Relaxed surfaces of LaRu2C2 (Fddd)

Miller indices refer to the conventional cell with roughly a = 6.3 Å, b = 9.2 Å, c = 9.9 Å. A slab's termination, or an adsorbate's site, needn't be the most stable one. Unless it was free, the lattice is the bulk crystal's, which may come from another functional.

A (111) slab (8 C, 4 La and 8 Ru atoms), relaxed in RPBE:
20
Lattice="5.5909 0 0 -1.8196 5.5883 0 0 0 23.7388" pbc="T T F"
La 4.344 1.342 7.803
C 2.867 3.463 8.323
Ru 1.492 2.079 8.592
C 1.935 0.305 9.263
Ru -1.263 4.307 9.428
Ru 1.537 4.525 9.55
C 0.053 2.826 9.814
Ru 0.388 1.052 10.801
C 2.95 4.976 10.932
La 3.227 2.089 11.332
La 0.412 4.176 12.407
C 0.689 1.289 12.807
Ru 3.252 5.213 12.938
C 3.586 3.438 13.925
Ru 2.102 1.74 14.188
Ru 4.903 1.958 14.31
C 3.523 0.371 14.475
Ru 2.147 4.185 15.147
C 0.772 2.802 15.416
La -0.705 4.923 15.936

A (111) slab with CO added as an adsorbate (9 C, 4 La, 1 O and 8 Ru atoms), relaxed in RPBE with the first 11 atoms held:
22
Lattice="5.5909 0 0 -1.8196 5.5883 0 0 0 23.7388" pbc="T T F"
La 4.344 1.342 6.553
C 2.867 3.463 7.073
Ru 1.492 2.079 7.342
C 1.935 0.305 8.013
Ru -1.263 4.307 8.178
Ru 1.537 4.525 8.3
C 0.053 2.826 8.564
Ru 0.388 1.052 9.551
C 2.95 4.976 9.682
La 3.227 2.089 10.082
La 0.412 4.176 11.157
C 0.717 1.281 11.537
Ru 3.209 5.206 11.72
C 3.58 3.419 12.658
Ru 2.141 1.766 12.934
Ru -0.628 1.999 13.004
C 3.611 0.357 13.103
Ru 2.225 4.227 14.085
C 0.799 2.69 14.177
La -0.528 5.031 14.817
C 2.543 4.743 15.836
O 3.174 5.144 16.801

A (111) slab with CO added as an adsorbate (9 C, 4 La, 1 O and 8 Ru atoms), relaxed in RPBE with the first 11 atoms held:
22
Lattice="5.5909 0 0 -1.8196 5.5883 0 0 0 23.7388" pbc="T T F"
La 4.344 1.342 6.553
C 2.867 3.463 7.073
Ru 1.492 2.079 7.342
C 1.935 0.305 8.013
Ru -1.263 4.307 8.178
Ru 1.537 4.525 8.3
C 0.053 2.826 8.564
Ru 0.388 1.052 9.551
C 2.95 4.976 9.682
La 3.227 2.089 10.082
La 0.412 4.176 11.157
C 0.661 1.317 11.565
Ru 3.263 5.191 11.667
C 3.575 3.439 12.699
Ru 2.097 1.704 12.945
Ru 4.876 1.937 13.036
C 3.528 0.343 13.131
Ru 2.15 4.199 13.908
C 0.73 2.642 14.323
La -0.823 4.993 14.902
C 1.083 3.359 15.475
O 0.443 3.729 16.547
